Relaxed structures from a DFT study of a free-standing (100) film of 6 cation layers cut from monoclinic (P21/c) HfO2; with 1 HCl taken up on each face per 27 Å² cell

They can include metastable forms, forms that only their symmetry keeps from distorting, and reference structures, such as a clean host or a free molecule. Many lattices were held, and may come from another functional. Learned potentials proposed many of the starting structures, and made any amorphous part.

A film (2 Cl, 2 H, 12 Hf and 24 O atoms), relaxed in r2SCAN+rVV10:
40
Lattice="5.1829 0 0 0 5.2489 0 0 0 30.6" pbc="T T F"
Cl 4.183 2.847 6.975
H 2.312 3.475 7.421
O 1.224 1.254 8.143
O 1.754 3.875 8.12
Hf 0.302 2.74 9.038
Hf 2.371 0.228 9.3
O 3.917 1.47 9.976
O 3.976 4.097 10.003
O 1.28 4.198 10.543
O 1.379 1.566 10.649
Hf 4.997 0.234 11.41
Hf 2.866 2.886 11.401
O 4.395 2.025 12.419
O 3.42 4.669 12.414
O 0.827 0.174 13.185
O 1.814 2.82 13.169
Hf 0.253 1.979 14.18
Hf 2.402 4.601 14.191
O 3.871 0.653 15.029
O 3.966 3.275 15.028
O 1.375 0.76 15.574
O 1.279 3.382 15.572
Hf 2.844 2.057 16.422
Hf 4.994 4.684 16.41
O 4.406 1.217 17.432
O 3.419 3.862 17.417
O 1.803 2.011 18.182
O 0.828 4.615 18.188
Hf 0.274 1.149 19.2
Hf 2.406 3.802 19.191
O 3.969 2.469 19.952
O 3.872 5.087 20.059
O 1.325 2.565 20.625
O 1.384 5.187 20.598
Hf 4.963 3.808 21.301
Hf 2.893 1.295 21.564
O 4.344 0.159 22.483
O 3.816 2.781 22.458
H 4.903 0.56 23.181
Cl 1.589 1.195 23.625

A film (2 Cl, 2 H, 12 Hf and 24 O atoms), relaxed in r2SCAN+rVV10:
40
Lattice="5.1829 0 0 0 5.2489 0 0 0 30.6" pbc="T T F"
Cl 3.789 0.121 7.017
H 1.546 3.798 7.032
O 1.375 3.986 7.959
O 1.092 1.439 8.087
Hf 2.369 0.292 8.959
Hf 0.289 2.8 9.239
O 3.871 1.533 9.918
O 3.947 4.132 9.97
O 1.308 4.269 10.432
O 1.35 1.646 10.599
Hf 4.971 0.278 11.335
Hf 2.839 2.943 11.362
O 4.369 2.058 12.359
O 3.436 4.697 12.389
O 0.828 0.235 13.106
O 1.773 2.882 13.116
Hf 0.226 2.017 14.127
Hf 2.377 4.646 14.14
O 3.849 0.691 14.984
O 3.939 3.31 14.982
O 1.347 0.801 15.519
O 1.255 3.423 15.525
Hf 2.818 2.093 16.378
Hf 4.968 4.718 16.367
O 4.371 1.242 17.395
O 3.403 3.887 17.38
O 1.769 2.048 18.136
O 0.811 4.654 18.142
Hf 0.248 1.179 19.16
Hf 2.379 3.831 19.152
O 3.942 2.497 19.917
O 3.846 5.114 20.023
O 1.3 2.594 20.585
O 1.355 5.215 20.56
Hf 4.937 3.834 21.265
Hf 2.867 1.321 21.527
O 3.799 2.798 22.424
O 4.308 0.176 22.453
H 4.866 0.58 23.15
Cl 1.554 1.231 23.583

A film (2 Cl, 2 H, 12 Hf and 24 O atoms), relaxed in r2SCAN+rVV10:
40
Lattice="5.1829 0 0 0 5.2489 0 0 0 30.5" pbc="T T F"
Cl 3.782 0.094 7.014
H 1.543 3.767 7.03
O 1.371 3.957 7.956
O 1.083 1.41 8.085
Hf 2.362 0.265 8.956
Hf 0.282 2.773 9.237
O 3.863 1.505 9.915
O 3.939 4.104 9.967
O 1.301 4.244 10.429
O 1.343 1.621 10.597
Hf 4.964 0.252 11.332
Hf 2.832 2.917 11.36
O 4.362 2.033 12.356
O 3.429 4.672 12.386
O 0.821 0.209 13.103
O 1.766 2.857 13.113
Hf 0.219 1.99 14.124
Hf 2.37 4.622 14.137
O 3.842 0.665 14.979
O 3.931 3.284 14.984
O 1.34 0.777 15.515
O 1.251 3.396 15.521
Hf 2.811 2.071 16.376
Hf 4.961 4.688 16.363
O 4.358 1.206 17.387
O 3.412 3.853 17.398
O 1.77 2.029 18.143
O 0.837 4.638 18.115
Hf 0.24 1.144 19.14
Hf 2.373 3.809 19.168
O 3.934 2.441 19.903
O 3.892 5.067 20.071
O 1.348 5.204 20.533
O 1.272 2.554 20.585
Hf 2.873 1.287 21.264
Hf 4.954 3.796 21.544
O 3.679 2.646 22.416
O 3.957 0.099 22.545
H 4.129 0.288 23.471
Cl 1.191 3.967 23.486
